Relaxed structures from a DFT study of the reaction SiHCl3(g) → SiHCl2* + Cl* (dissociative adsorption) at the two atoms of one dimer (bare Si and bare Si) on otherwise H-covered Si0.5Ge0.5(001)-2×1, strained to the lattice of Si (−2.0%)

They can include metastable forms and reference structures, such as a clean host or a free molecule. Learned potentials proposed many of the starting structures, and made any amorphous part.

A slab (Cl3Ge55H47Si58), relaxed in r2SCAN+rVV10 with the first 64 atoms held:
163
Lattice="15.3748 0 0 0 15.3748 0 0 0 27.5" pbc="T T F"
H 1.922 0.803 6.033
H 5.766 0.766 6
H 9.609 0.803 6.033
H 13.453 0.766 6
H 1.922 3.04 6.033
H 9.609 3.04 6.033
H 5.766 3.078 6
H 13.453 3.078 6
H 1.922 4.647 6.033
H 5.766 4.647 6.033
H 9.609 4.61 6
H 13.453 4.61 6
H 1.922 6.884 6.033
H 5.766 6.884 6.033
H 9.609 6.921 6
H 13.453 6.921 6
H 1.922 8.453 6
H 5.766 8.453 6
H 9.609 8.453 6
H 13.453 8.491 6.033
H 13.453 10.728 6.033
H 1.922 10.765 6
H 5.766 10.765 6
H 9.609 10.765 6
H 1.922 12.335 6.033
H 5.766 12.335 6.033
H 9.609 12.297 6
H 13.453 12.335 6.033
H 1.922 14.571 6.033
H 5.766 14.571 6.033
H 9.609 14.609 6
H 13.453 14.571 6.033
Si 1.922 1.922 7.018
Ge 5.766 1.922 7.018
Si 9.609 1.922 7.018
Ge 13.453 1.922 7.018
Si 1.922 5.766 7.018
Si 5.766 5.766 7.018
Ge 9.609 5.766 7.018
Ge 13.453 5.766 7.018
Ge 1.922 9.609 7.018
Ge 5.766 9.609 7.018
Ge 9.609 9.609 7.018
Si 13.453 9.609 7.018
Si 1.922 13.453 7.018
Si 5.766 13.453 7.018
Ge 9.609 13.453 7.018
Si 13.453 13.453 7.018
Si 0 1.922 8.424
Ge 3.844 1.922 8.424
Si 7.687 1.922 8.424
Ge 11.531 1.922 8.424
Ge 0 5.766 8.424
Si 3.844 5.766 8.424
Ge 7.687 5.766 8.424
Ge 11.531 5.766 8.424
Ge 0 9.609 8.424
Si 3.844 9.609 8.424
Si 7.687 9.609 8.424
Si 11.531 9.609 8.424
Ge 0 13.453 8.424
Ge 3.844 13.453 8.424
Si 7.687 13.453 8.424
Si 11.531 13.453 8.424
Si 7.68 0.001 9.782
Si 15.34 0.028 9.812
Ge 7.661 3.82 9.837
Si 11.59 3.841 9.822
Ge 15.324 3.815 9.842
Si 3.874 3.871 9.792
Ge 3.847 7.69 9.819
Ge 7.676 7.713 9.847
Ge 11.541 7.718 9.845
Si 15.371 7.687 9.819
Ge 3.858 11.497 9.841
Si 7.682 11.532 9.774
Si 11.542 11.533 9.774
Si 15.363 11.529 9.819
Ge 3.84 0 9.868
Ge 11.558 15.344 9.859
Si 1.893 7.713 11.145
Si 1.891 11.505 11.145
Si 9.608 11.552 11.082
Si 9.569 15.363 11.147
Si 1.867 0.019 11.155
Ge 1.956 3.822 11.156
Ge 9.659 3.813 11.16
Si 9.609 7.731 11.193
Si 13.426 3.811 11.299
Ge 5.729 3.853 11.318
Ge 5.755 7.698 11.343
Ge 13.493 7.706 11.297
Ge 5.816 11.512 11.3
Ge 13.447 11.541 11.262
Ge 5.803 15.369 11.299
Si 13.489 15.372 11.29
Si 9.579 13.439 12.449
Si 1.925 1.897 12.515
Si 9.59 1.878 12.497
Ge 1.915 5.796 12.519
Ge 9.593 5.79 12.546
Si 1.904 9.61 12.486
Si 9.563 9.672 12.456
Ge 1.898 13.446 12.488
Si 13.444 1.904 12.683
Si 13.494 9.624 12.718
Si 13.485 13.472 12.698
Ge 5.723 1.917 12.791
Ge 13.494 5.74 12.751
Ge 5.783 5.772 12.827
Ge 5.79 9.613 12.839
Ge 5.778 13.441 12.789
Ge 11.442 13.448 13.945
Ge 0.063 1.947 14.003
Si 3.682 1.902 14.046
Ge 11.44 1.911 13.986
Si 0.1 9.608 13.991
Si 3.686 9.603 14.011
Ge 11.447 9.631 13.951
Si 0.065 13.418 14.011
Si 3.714 13.439 14.03
Si 7.838 13.423 14.017
Ge 7.799 1.897 14.068
Ge 11.489 5.728 14.144
Si 0.117 5.775 14.068
Ge 3.731 5.8 14.124
Si 7.864 9.565 14.073
Ge 7.814 5.863 14.189
Si 10.455 7.705 14.874
Si 0.64 11.514 15.242
Ge 3.084 3.808 15.346
Si 10.848 3.78 15.322
Si 0.651 3.861 15.296
Si 0.682 7.718 15.256
Si 3.08 7.753 15.307
Ge 3.081 11.521 15.284
Si 8.377 11.518 15.26
Ge 10.807 11.538 15.292
Ge 0.637 15.339 15.297
Ge 3.124 15.348 15.313
Si 8.396 15.311 15.283
Ge 10.827 15.35 15.303
Ge 8.424 3.836 15.394
Si 8.258 7.785 15.603
H 0.13 7.752 16.642
H 0.068 11.493 16.62
H 7.834 11.547 16.649
H 11.479 3.695 16.669
H 0.064 3.833 16.668
H 3.597 7.82 16.705
H 3.637 11.503 16.715
H 11.44 11.537 16.691
H 3.683 15.35 16.743
H 7.834 15.285 16.665
H 11.437 15.323 16.711
H 0.052 15.356 16.717
H 3.64 3.76 16.777
H 7.9 3.767 16.837
H 13.278 5.914 16.766
Cl 12.632 8.639 17.45
Si 12.867 6.675 17.953
Cl 11.086 5.988 18.638
Cl 14.28 6.509 19.397

A slab (Cl3Ge55H47Si58), relaxed in r2SCAN+rVV10 with the first 64 atoms held:
163
Lattice="15.3748 0 0 0 15.3748 0 0 0 27.5" pbc="T T F"
H 1.922 0.803 6.033
H 5.766 0.766 6
H 9.609 0.803 6.033
H 13.453 0.766 6
H 1.922 3.04 6.033
H 9.609 3.04 6.033
H 5.766 3.078 6
H 13.453 3.078 6
H 1.922 4.647 6.033
H 5.766 4.647 6.033
H 9.609 4.61 6
H 13.453 4.61 6
H 1.922 6.884 6.033
H 5.766 6.884 6.033
H 9.609 6.921 6
H 13.453 6.921 6
H 1.922 8.453 6
H 5.766 8.453 6
H 9.609 8.453 6
H 13.453 8.491 6.033
H 13.453 10.728 6.033
H 1.922 10.765 6
H 5.766 10.765 6
H 9.609 10.765 6
H 1.922 12.335 6.033
H 5.766 12.335 6.033
H 9.609 12.297 6
H 13.453 12.335 6.033
H 1.922 14.571 6.033
H 5.766 14.571 6.033
H 9.609 14.609 6
H 13.453 14.571 6.033
Si 1.922 1.922 7.018
Ge 5.766 1.922 7.018
Si 9.609 1.922 7.018
Ge 13.453 1.922 7.018
Si 1.922 5.766 7.018
Si 5.766 5.766 7.018
Ge 9.609 5.766 7.018
Ge 13.453 5.766 7.018
Ge 1.922 9.609 7.018
Ge 5.766 9.609 7.018
Ge 9.609 9.609 7.018
Si 13.453 9.609 7.018
Si 1.922 13.453 7.018
Si 5.766 13.453 7.018
Ge 9.609 13.453 7.018
Si 13.453 13.453 7.018
Si 0 1.922 8.424
Ge 3.844 1.922 8.424
Si 7.687 1.922 8.424
Ge 11.531 1.922 8.424
Ge 0 5.766 8.424
Si 3.844 5.766 8.424
Ge 7.687 5.766 8.424
Ge 11.531 5.766 8.424
Ge 0 9.609 8.424
Si 3.844 9.609 8.424
Si 7.687 9.609 8.424
Si 11.531 9.609 8.424
Ge 0 13.453 8.424
Ge 3.844 13.453 8.424
Si 7.687 13.453 8.424
Si 11.531 13.453 8.424
Si 7.681 0.001 9.782
Si 15.34 0.028 9.812
Ge 7.662 3.82 9.838
Si 11.59 3.841 9.823
Ge 15.324 3.814 9.843
Si 3.873 3.871 9.792
Ge 3.847 7.69 9.818
Ge 7.679 7.713 9.849
Ge 11.542 7.717 9.846
Si 15.371 7.687 9.819
Ge 3.858 11.497 9.841
Si 7.683 11.532 9.774
Si 11.541 11.533 9.774
Si 15.363 11.529 9.819
Ge 3.84 -0.001 9.866
Ge 11.558 15.344 9.859
Si 1.893 7.711 11.145
Si 1.892 11.506 11.143
Si 9.607 11.549 11.083
Si 9.57 15.363 11.148
Si 1.868 0.018 11.152
Ge 1.955 3.825 11.157
Ge 9.659 3.815 11.163
Si 9.611 7.73 11.197
Si 13.488 -0.001 11.29
Si 13.426 3.812 11.299
Ge 5.727 3.854 11.317
Ge 5.755 7.699 11.34
Ge 13.494 7.703 11.298
Ge 5.815 11.511 11.301
Ge 13.448 11.542 11.26
Ge 5.803 15.367 11.296
Si 9.579 13.439 12.449
Si 1.927 1.895 12.51
Si 9.592 1.878 12.499
Ge 1.909 5.797 12.524
Si 1.907 9.61 12.482
Si 9.567 9.67 12.46
Ge 1.899 13.446 12.487
Ge 9.6 5.79 12.552
Si 13.443 1.905 12.684
Si 13.497 9.625 12.713
Si 13.486 13.472 12.698
Ge 5.723 1.915 12.786
Ge 13.496 5.738 12.755
Ge 5.779 5.774 12.823
Ge 5.79 9.612 12.84
Ge 5.779 13.441 12.789
Ge 11.442 13.449 13.944
Ge 0.067 1.945 13.997
Si 3.685 1.9 14.041
Ge 11.44 1.913 13.992
Si 0.103 9.608 13.983
Si 3.685 9.601 14.012
Ge 11.455 9.633 13.954
Si 0.066 13.418 14.01
Si 3.715 13.44 14.029
Si 7.838 13.421 14.017
Ge 7.796 1.894 14.064
Si 0.113 5.776 14.08
Ge 3.729 5.806 14.125
Si 7.864 9.562 14.074
Ge 11.495 5.73 14.153
Ge 7.81 5.867 14.182
Si 10.46 7.709 14.874
Si 0.64 11.512 15.237
Ge 3.092 3.806 15.339
Si 10.835 3.782 15.325
Si 0.661 3.853 15.292
Si 0.667 7.724 15.265
Si 3.068 7.756 15.311
Ge 3.082 11.52 15.282
Si 8.378 11.515 15.26
Ge 10.808 11.54 15.293
Ge 0.638 15.34 15.294
Ge 3.125 15.349 15.311
Si 8.395 15.31 15.282
Ge 10.825 15.349 15.304
Ge 8.41 3.839 15.385
Si 8.26 7.784 15.601
H 0.092 7.779 16.641
H 0.067 11.489 16.615
H 7.836 11.546 16.649
H 11.437 3.697 16.685
H 0.093 3.796 16.669
H 3.591 7.822 16.707
H 3.637 11.503 16.713
H 11.442 11.541 16.691
H 7.833 15.285 16.664
H 11.433 15.319 16.714
H 0.053 15.359 16.714
H 3.684 15.353 16.741
H 3.647 3.755 16.77
H 7.888 3.769 16.828
H 10.659 6.022 17.737
Cl 12.04 8.541 17.694
Cl 13.496 5.591 18.005
Si 11.807 6.642 18.407
Cl 11.49 6.707 20.406

A slab (Cl3Ge55H47Si58), relaxed in r2SCAN+rVV10 with the first 64 atoms held:
163
Lattice="15.3748 0 0 0 15.3748 0 0 0 27.5" pbc="T T F"
H 1.922 0.803 6.033
H 5.766 0.766 6
H 9.609 0.803 6.033
H 13.453 0.766 6
H 1.922 3.04 6.033
H 9.609 3.04 6.033
H 5.766 3.078 6
H 13.453 3.078 6
H 1.922 4.647 6.033
H 5.766 4.647 6.033
H 9.609 4.61 6
H 13.453 4.61 6
H 1.922 6.884 6.033
H 5.766 6.884 6.033
H 9.609 6.921 6
H 13.453 6.921 6
H 1.922 8.453 6
H 5.766 8.453 6
H 9.609 8.453 6
H 13.453 8.491 6.033
H 13.453 10.728 6.033
H 1.922 10.765 6
H 5.766 10.765 6
H 9.609 10.765 6
H 1.922 12.335 6.033
H 5.766 12.335 6.033
H 9.609 12.297 6
H 13.453 12.335 6.033
H 1.922 14.571 6.033
H 5.766 14.571 6.033
H 9.609 14.609 6
H 13.453 14.571 6.033
Si 1.922 1.922 7.018
Ge 5.766 1.922 7.018
Si 9.609 1.922 7.018
Ge 13.453 1.922 7.018
Si 1.922 5.766 7.018
Si 5.766 5.766 7.018
Ge 9.609 5.766 7.018
Ge 13.453 5.766 7.018
Ge 1.922 9.609 7.018
Ge 5.766 9.609 7.018
Ge 9.609 9.609 7.018
Si 13.453 9.609 7.018
Si 1.922 13.453 7.018
Si 5.766 13.453 7.018
Ge 9.609 13.453 7.018
Si 13.453 13.453 7.018
Si 0 1.922 8.424
Ge 3.844 1.922 8.424
Si 7.687 1.922 8.424
Ge 11.531 1.922 8.424
Ge 0 5.766 8.424
Si 3.844 5.766 8.424
Ge 7.687 5.766 8.424
Ge 11.531 5.766 8.424
Ge 0 9.609 8.424
Si 3.844 9.609 8.424
Si 7.687 9.609 8.424
Si 11.531 9.609 8.424
Ge 0 13.453 8.424
Ge 3.844 13.453 8.424
Si 7.687 13.453 8.424
Si 11.531 13.453 8.424
Si 7.682 0.001 9.784
Si 15.339 0.028 9.813
Ge 7.659 3.819 9.836
Si 11.589 3.841 9.822
Ge 15.323 3.814 9.842
Si 3.873 3.871 9.792
Ge 3.847 7.69 9.818
Ge 7.676 7.713 9.847
Ge 11.541 7.717 9.844
Si 15.372 7.688 9.818
Ge 3.858 11.497 9.841
Si 7.684 11.531 9.775
Si 11.543 11.533 9.773
Si 15.363 11.529 9.819
Ge 3.841 0 9.868
Ge 11.558 15.344 9.86
Si 1.894 7.713 11.144
Si 1.892 11.506 11.144
Si 9.61 11.549 11.084
Si 1.867 0.02 11.154
Ge 1.955 3.823 11.156
Ge 9.655 3.809 11.159
Si 9.609 7.727 11.192
Si 9.572 15.362 11.151
Si 13.487 -0.001 11.291
Si 13.425 3.81 11.297
Ge 5.727 3.855 11.319
Ge 5.754 7.698 11.342
Ge 13.493 7.706 11.295
Ge 5.816 11.512 11.301
Ge 13.447 11.543 11.26
Ge 5.804 15.37 11.299
Si 1.926 1.897 12.514
Si 9.595 1.878 12.503
Ge 1.914 5.798 12.519
Ge 9.592 5.784 12.54
Si 1.907 9.61 12.483
Si 9.568 9.667 12.457
Ge 1.899 13.447 12.487
Si 9.581 13.437 12.452
Si 13.442 1.905 12.685
Ge 13.493 5.738 12.747
Si 13.495 9.626 12.713
Si 13.486 13.472 12.699
Ge 5.724 1.917 12.791
Ge 5.779 5.775 12.829
Ge 5.789 9.612 12.84
Ge 5.779 13.441 12.79
Ge 11.444 13.449 13.949
Ge 0.064 1.948 14.001
Si 3.683 1.903 14.045
Ge 11.442 1.919 13.999
Si 0.101 9.61 13.983
Si 3.684 9.601 14.015
Ge 11.454 9.63 13.956
Si 0.066 13.42 14.01
Si 3.715 13.441 14.03
Si 7.838 13.424 14.02
Ge 7.8 1.898 14.068
Ge 11.485 5.728 14.13
Si 0.113 5.776 14.065
Ge 3.727 5.804 14.128
Si 7.867 9.565 14.068
Ge 7.815 5.863 14.186
Si 10.471 7.703 14.885
Si 0.64 11.514 15.237
Ge 3.081 3.808 15.346
Si 10.848 3.793 15.333
Si 0.648 3.862 15.294
Si 0.663 7.72 15.257
Si 3.064 7.755 15.313
Ge 3.081 11.522 15.283
Si 8.38 11.515 15.259
Ge 10.81 11.537 15.296
Ge 0.637 15.341 15.295
Ge 3.124 15.35 15.312
Si 8.397 15.313 15.284
Ge 10.827 15.352 15.306
Ge 8.421 3.837 15.393
Si 8.256 7.787 15.597
H 0.08 7.76 16.631
H 0.067 11.491 16.615
H 7.836 11.538 16.649
H 11.471 3.733 16.686
H 0.06 3.833 16.665
H 3.583 7.822 16.711
H 3.634 11.505 16.715
H 11.439 11.528 16.697
H 7.834 15.286 16.666
H 11.434 15.319 16.716
H 0.052 15.357 16.715
H 3.683 15.351 16.742
H 3.638 3.759 16.776
H 7.886 3.761 16.832
Cl 12.122 8.016 17.528
H 9.526 8.717 18.575
Cl 9.89 5.845 18.664
Si 10.579 7.74 18.855
Cl 11.307 8.016 20.729
